Relaxed structures from a DFT study of the reaction Br* + H* → HBr (ligand's removal by adsorbed hydrogen; following HBr → Br* + H*) on bare Ir(111)

They can include metastable forms and reference structures, such as a clean host or a free molecule. Learned potentials proposed many of the starting structures, and made any amorphous part.

A slab (BrHIr64), relaxed in r2SCAN+rVV10 with the first 32 atoms held:
66
Lattice="10.8437 0 0 -5.4218 9.3909 0 0 0 22.5" pbc="T T F"
Ir 0 1.565 6
Ir 2.711 1.565 6
Ir 5.422 1.565 6
Ir 8.133 1.565 6
Ir -1.355 3.913 6
Ir 1.355 3.913 6
Ir 4.066 3.913 6
Ir 6.777 3.913 6
Ir -2.711 6.261 6
Ir 0 6.261 6
Ir 2.711 6.261 6
Ir 5.422 6.261 6
Ir -4.066 8.608 6
Ir -1.355 8.608 6
Ir 1.355 8.608 6
Ir 4.066 8.608 6
Ir 1.355 0.783 8.213
Ir 4.066 0.783 8.213
Ir 6.777 0.783 8.213
Ir 9.488 0.783 8.213
Ir 0 3.13 8.213
Ir 2.711 3.13 8.213
Ir 5.422 3.13 8.213
Ir 8.133 3.13 8.213
Ir -1.356 5.478 8.213
Ir 1.355 5.478 8.213
Ir 4.066 5.478 8.213
Ir 6.777 5.478 8.213
Ir -2.711 7.826 8.213
Ir 0 7.826 8.213
Ir 2.711 7.826 8.213
Ir 5.422 7.826 8.213
Ir 2.711 0.002 10.392
Ir 5.42 0.001 10.393
Ir 8.129 -0.001 10.387
Ir 10.841 0.001 10.388
Ir 1.372 2.345 10.422
Ir 4.063 2.348 10.393
Ir 6.754 2.339 10.418
Ir -1.358 2.351 10.384
Ir -2.711 4.697 10.385
Ir 0 4.698 10.388
Ir 2.707 4.698 10.393
Ir 5.417 4.698 10.387
Ir 1.354 7.042 10.392
Ir 4.058 7.042 10.389
Ir 6.774 7.045 10.387
Ir -1.353 7.064 10.423
Ir -0.014 1.566 12.566
Ir 2.67 1.584 12.589
Ir 5.468 1.59 12.594
Ir 8.147 1.565 12.565
Ir -1.369 3.904 12.565
Ir 1.346 3.89 12.594
Ir 4.084 3.939 12.562
Ir 6.786 3.924 12.566
Ir -2.718 6.248 12.566
Ir -0.023 6.262 12.591
Ir 2.743 6.279 12.595
Ir 5.426 6.259 12.567
Ir -4.097 8.59 12.558
Ir -1.358 8.563 12.593
Ir 1.388 8.607 12.562
Ir 4.068 8.61 12.567
H 1.359 5.467 13.608
Br 4.061 0.779 14.631

A slab (BrHIr64), relaxed in r2SCAN+rVV10 with the first 32 atoms held:
66
Lattice="10.8437 0 0 -5.4218 9.3909 0 0 0 22.5" pbc="T T F"
Ir 0 1.565 6
Ir 2.711 1.565 6
Ir 5.422 1.565 6
Ir 8.133 1.565 6
Ir -1.355 3.913 6
Ir 1.355 3.913 6
Ir 4.066 3.913 6
Ir 6.777 3.913 6
Ir -2.711 6.261 6
Ir 0 6.261 6
Ir 2.711 6.261 6
Ir 5.422 6.261 6
Ir -4.066 8.608 6
Ir -1.355 8.608 6
Ir 1.355 8.608 6
Ir 4.066 8.608 6
Ir 1.355 0.783 8.213
Ir 4.066 0.783 8.213
Ir 6.777 0.783 8.213
Ir 9.488 0.783 8.213
Ir 0 3.13 8.213
Ir 2.711 3.13 8.213
Ir 5.422 3.13 8.213
Ir 8.133 3.13 8.213
Ir -1.356 5.478 8.213
Ir 1.355 5.478 8.213
Ir 4.066 5.478 8.213
Ir 6.777 5.478 8.213
Ir -2.711 7.826 8.213
Ir 0 7.826 8.213
Ir 2.711 7.826 8.213
Ir 5.422 7.826 8.213
Ir 0 0.008 10.392
Ir 2.709 0.008 10.397
Ir 5.418 0.002 10.393
Ir 8.131 0 10.387
Ir 1.37 2.349 10.43
Ir 4.059 2.349 10.394
Ir 6.754 2.338 10.419
Ir -1.354 2.352 10.385
Ir -2.706 4.695 10.389
Ir 0.005 4.692 10.394
Ir 2.702 4.692 10.399
Ir 5.411 4.696 10.392
Ir 1.354 7.04 10.388
Ir 4.059 7.041 10.392
Ir 6.774 7.044 10.388
Ir -1.353 7.063 10.424
Ir -0.021 1.559 12.567
Ir 2.676 1.577 12.588
Ir 5.468 1.589 12.594
Ir 8.145 1.565 12.565
Ir -1.365 3.911 12.563
Ir 4.078 3.947 12.562
Ir 6.787 3.925 12.566
Ir -2.718 6.248 12.567
Ir 0.003 6.258 12.566
Ir 2.716 6.269 12.568
Ir 5.426 6.261 12.569
Ir -4.097 8.588 12.562
Ir -1.355 8.558 12.596
Ir 1.388 8.592 12.562
Ir 4.068 8.609 12.569
Ir 1.347 3.925 12.654
H 1.355 3.912 14.241
Br 4.069 0.779 14.633

A slab (BrHIr64), relaxed in r2SCAN+rVV10 with the first 32 atoms held:
66
Lattice="10.8437 0 0 -5.4218 9.3909 0 0 0 22.5" pbc="T T F"
Ir 0 1.565 6
Ir 2.711 1.565 6
Ir 5.422 1.565 6
Ir 8.133 1.565 6
Ir -1.355 3.913 6
Ir 1.355 3.913 6
Ir 4.066 3.913 6
Ir 6.777 3.913 6
Ir -2.711 6.261 6
Ir 0 6.261 6
Ir 2.711 6.261 6
Ir 5.422 6.261 6
Ir -4.066 8.608 6
Ir -1.355 8.608 6
Ir 1.355 8.608 6
Ir 4.066 8.608 6
Ir 1.355 0.783 8.213
Ir 4.066 0.783 8.213
Ir 6.777 0.783 8.213
Ir 9.488 0.783 8.213
Ir 0 3.13 8.213
Ir 2.711 3.13 8.213
Ir 5.422 3.13 8.213
Ir 8.133 3.13 8.213
Ir -1.356 5.478 8.213
Ir 1.355 5.478 8.213
Ir 4.066 5.478 8.213
Ir 6.777 5.478 8.213
Ir -2.711 7.826 8.213
Ir 0 7.826 8.213
Ir 2.711 7.826 8.213
Ir 5.422 7.826 8.213
Ir -0.001 0.006 10.389
Ir 2.706 0.004 10.386
Ir 5.42 0.001 10.382
Ir 8.13 0 10.387
Ir -1.354 2.349 10.389
Ir 1.352 2.349 10.392
Ir 6.776 2.349 10.387
Ir 4.058 2.372 10.422
Ir -2.71 4.694 10.386
Ir -0.001 4.693 10.387
Ir 2.707 4.694 10.395
Ir 5.418 4.696 10.391
Ir -1.359 7.044 10.384
Ir 1.372 7.035 10.418
Ir 4.064 7.042 10.393
Ir 6.753 7.035 10.42
Ir -0.024 1.548 12.603
Ir 2.735 1.534 12.599
Ir 5.43 1.55 12.566
Ir 8.131 1.563 12.567
Ir -1.368 3.922 12.564
Ir 1.326 3.925 12.592
Ir 4.085 3.873 12.586
Ir 6.81 3.895 12.561
Ir -2.696 6.261 12.565
Ir -0.013 6.265 12.565
Ir 2.669 6.287 12.591
Ir 5.467 6.283 12.594
Ir -4.056 8.602 12.563
Ir -1.352 8.607 12.563
Ir 1.347 8.619 12.565
Ir 4.064 8.643 12.559
H 1.343 2.355 13.603
Br 4.077 5.479 14.633

A slab (BrHIr64), relaxed in r2SCAN+rVV10 with the first 32 atoms held:
66
Lattice="10.8437 0 0 -5.4218 9.3909 0 0 0 22.5" pbc="T T F"
Ir 0 1.565 6
Ir 2.711 1.565 6
Ir 5.422 1.565 6
Ir 8.133 1.565 6
Ir -1.356 3.913 6
Ir 1.356 3.913 6
Ir 4.066 3.913 6
Ir 6.777 3.913 6
Ir -2.711 6.261 6
Ir 0 6.261 6
Ir 2.711 6.261 6
Ir 5.422 6.261 6
Ir -4.066 8.608 6
Ir -1.356 8.608 6
Ir 1.356 8.608 6
Ir 4.066 8.608 6
Ir 1.356 0.783 8.214
Ir 4.066 0.783 8.214
Ir 6.777 0.783 8.214
Ir 9.488 0.783 8.214
Ir 0 3.13 8.214
Ir 2.711 3.13 8.214
Ir 5.422 3.13 8.214
Ir 8.133 3.13 8.214
Ir -1.356 5.478 8.214
Ir 1.356 5.478 8.214
Ir 4.066 5.478 8.214
Ir 6.777 5.478 8.214
Ir -2.711 7.826 8.214
Ir 0 7.826 8.214
Ir 2.711 7.826 8.214
Ir 5.422 7.826 8.214
Ir 0.002 0.007 10.396
Ir 2.707 0.005 10.395
Ir 5.418 0.001 10.387
Ir 8.132 0.001 10.389
Ir -1.335 2.34 10.42
Ir 4.038 2.34 10.421
Ir 6.773 2.349 10.384
Ir 1.353 2.357 10.411
Ir -2.707 4.695 10.389
Ir 0.004 4.694 10.397
Ir 2.703 4.695 10.397
Ir 5.412 4.694 10.39
Ir -1.353 7.04 10.391
Ir 1.352 7.04 10.389
Ir 4.059 7.042 10.392
Ir -4.07 7.069 10.419
Ir -0.048 1.584 12.596
Ir 2.757 1.583 12.595
Ir 5.437 1.565 12.566
Ir 8.117 1.567 12.566
Ir -1.376 3.922 12.566
Ir 1.355 3.946 12.642
Ir 4.085 3.923 12.566
Ir 6.778 3.912 12.564
Ir -2.707 6.247 12.567
Ir 5.419 6.248 12.567
Ir -0.004 6.27 12.566
Ir 2.716 6.271 12.567
Ir -4.065 8.555 12.596
Ir -1.323 8.59 12.562
Ir 1.355 8.612 12.567
Ir 4.035 8.592 12.562
H 1.357 3.981 14.228
Br 1.36 0.75 14.63
